Relaxed surfaces of PtGa (P213)

Miller indices refer to the conventional cell with roughly a = 4.9 Å. A slab's termination, or an adsorbate's site, needn't be the most stable one. Unless it was free, the lattice is the bulk crystal's, which may come from another functional.

A (100) slab with H added as an adsorbate (Ga16HPt16), relaxed in RPBE with the first 16 atoms held:
33
Lattice="5.0066 5.0066 0 -5.0066 5.0066 0 0 0 22.7664" pbc="T T F"
Ga 0.841 1.835 5.995
Ga 0.841 6.842 5.995
Pt -3.338 4.296 6.105
Pt 1.669 4.296 6.105
Ga -0.839 4.236 6.573
Ga 4.167 4.236 6.573
Pt -1.679 1.737 6.872
Pt -1.679 6.744 6.872
Pt 0.739 0.786 8.485
Ga 1.743 3.262 8.475
Pt 0.739 5.792 8.485
Ga 1.743 8.268 8.475
Pt -0.744 3.294 9.339
Ga -1.731 5.77 9.308
Ga 3.276 5.77 9.308
Pt -0.744 8.301 9.339
Pt -3.222 4.229 10.91
Pt 1.745 4.208 10.914
Ga 0.776 1.727 10.95
Ga 0.763 6.749 10.97
Ga -0.789 4.212 11.816
Pt -1.765 6.74 11.846
Pt 3.228 6.693 11.77
Ga -0.768 9.181 11.816
Pt -4.243 5.711 13.345
Pt 0.793 5.703 13.378
Ga 1.589 3.197 13.772
Ga 1.563 8.231 13.8
Pt -0.918 3.139 14.18
Ga 3.304 5.591 14.214
Ga -1.723 5.593 14.317
Pt -0.949 8.05 14.331
H -0.866 8.265 15.91

A (100) slab with H added as an adsorbate (Ga16HPt16), relaxed in RPBE with the first 16 atoms held:
33
Lattice="5.0066 5.0066 0 -5.0066 5.0066 0 0 0 22.7664" pbc="T T F"
Ga 0.841 1.835 5.995
Ga 0.841 6.842 5.995
Pt -3.338 4.296 6.105
Pt 1.669 4.296 6.105
Ga -0.839 4.236 6.573
Ga 4.167 4.236 6.573
Pt -1.679 1.737 6.872
Pt -1.679 6.744 6.872
Pt 0.739 0.786 8.485
Ga 1.743 3.262 8.475
Pt 0.739 5.792 8.485
Ga 1.743 8.268 8.475
Pt -0.744 3.294 9.339
Ga -1.731 5.77 9.308
Ga 3.276 5.77 9.308
Pt -0.744 8.301 9.339
Pt -3.261 4.233 10.943
Pt 1.748 4.214 10.918
Ga 0.756 1.714 10.98
Ga 0.762 6.754 10.952
Ga -0.779 4.23 11.794
Ga 4.261 4.271 11.778
Pt -1.78 6.716 11.792
Pt 3.239 6.713 11.788
Pt 0.805 5.772 13.368
Ga 1.764 3.328 13.527
Pt -4.087 5.741 13.556
Ga 1.743 8.26 13.696
Pt -0.776 8.241 14.126
Pt -0.728 3.118 14.181
Ga -1.591 5.632 14.304
Ga 3.282 5.617 14.263
H 0.427 1.792 14.844

A (100) slab with S added as an adsorbate (Ga16Pt16S), relaxed in RPBE with the first 16 atoms held:
33
Lattice="5.0066 5.0066 0 -5.0066 5.0066 0 0 0 22.7664" pbc="T T F"
Ga 0.841 1.835 5.995
Ga 0.841 6.842 5.995
Pt -3.338 4.296 6.105
Pt 1.669 4.296 6.105
Ga -0.839 4.236 6.573
Ga 4.167 4.236 6.573
Pt -1.679 1.737 6.872
Pt -1.679 6.744 6.872
Pt 0.739 0.786 8.485
Ga 1.743 3.262 8.475
Pt 0.739 5.792 8.485
Ga 1.743 8.268 8.475
Pt -0.744 3.294 9.339
Ga -1.731 5.77 9.308
Ga 3.276 5.77 9.308
Pt -0.744 8.301 9.339
Ga 0.768 1.743 10.944
Pt -3.23 4.21 10.906
Pt 1.727 4.222 10.936
Ga 0.773 6.718 11.005
Ga -0.769 9.243 11.739
Pt -1.729 6.697 11.805
Ga -0.797 4.238 11.853
Pt 3.222 6.704 11.857
Pt -4.261 5.738 13.343
Ga 1.663 3.322 13.485
Pt 0.722 5.795 13.559
Ga 1.69 8.314 13.665
Pt -0.846 8.334 14.141
Pt -0.807 3.016 14.211
Ga 3.237 5.655 14.342
Ga -2.038 6.09 14.457
S -0.473 4.856 15.6

A (100) slab with S added as an adsorbate (Ga16Pt16S), relaxed in RPBE with the first 16 atoms held:
33
Lattice="5.0066 5.0066 0 -5.0066 5.0066 0 0 0 22.7664" pbc="T T F"
Ga 0.841 1.835 5.995
Ga 0.841 6.842 5.995
Pt -3.338 4.296 6.105
Pt 1.669 4.296 6.105
Ga -0.839 4.236 6.573
Ga 4.167 4.236 6.573
Pt -1.679 1.737 6.872
Pt -1.679 6.744 6.872
Pt 0.739 0.786 8.485
Ga 1.743 3.262 8.475
Pt 0.739 5.792 8.485
Ga 1.743 8.268 8.475
Pt -0.744 3.294 9.339
Ga -1.731 5.77 9.308
Ga 3.276 5.77 9.308
Pt -0.744 8.301 9.339
Pt -3.237 4.23 10.876
Pt 1.786 4.215 10.876
Ga 0.788 1.76 10.968
Ga 0.725 6.743 10.988
Ga 4.209 4.228 11.83
Ga -0.77 4.26 11.77
Pt 3.211 6.747 11.758
Pt -1.779 6.772 11.941
Pt -4.198 5.705 13.315
Pt 0.82 5.653 13.386
Ga 1.683 8.239 13.603
Ga 1.696 3.157 13.938
Pt -0.819 3.215 14.137
Ga 3.292 5.813 14.284
Ga -1.665 5.581 14.384
Pt -0.7 8.519 14.375
S -2.009 7.274 15.915

A (100) slab with S added as an adsorbate (Ga16Pt16S), relaxed in RPBE with the first 16 atoms held:
33
Lattice="5.0066 5.0066 0 -5.0066 5.0066 0 0 0 22.7664" pbc="T T F"
Ga 0.841 1.835 5.995
Ga 0.841 6.842 5.995
Pt -3.338 4.296 6.105
Pt 1.669 4.296 6.105
Ga -0.839 4.236 6.573
Ga 4.167 4.236 6.573
Pt -1.679 1.737 6.872
Pt -1.679 6.744 6.872
Pt 0.739 0.786 8.485
Ga 1.743 3.262 8.475
Pt 0.739 5.792 8.485
Ga 1.743 8.268 8.475
Pt -0.744 3.294 9.339
Ga -1.731 5.77 9.308
Ga 3.276 5.77 9.308
Pt -0.744 8.301 9.339
Ga 0.783 1.747 10.919
Pt -3.225 4.209 10.921
Pt 1.735 4.232 10.923
Ga 0.782 6.755 10.953
Pt -1.746 1.747 11.761
Ga 4.223 4.244 11.759
Pt -1.767 6.711 11.793
Ga -0.786 4.212 11.903
Pt -4.242 5.735 13.291
Pt 0.765 5.838 13.38
Ga 1.615 3.294 13.578
Ga 1.622 8.322 13.934
Pt -0.891 8.285 14.155
Pt -0.785 2.976 14.282
Ga 3.232 5.643 14.264
Ga -1.744 5.912 14.388
S -1.956 4.205 15.921
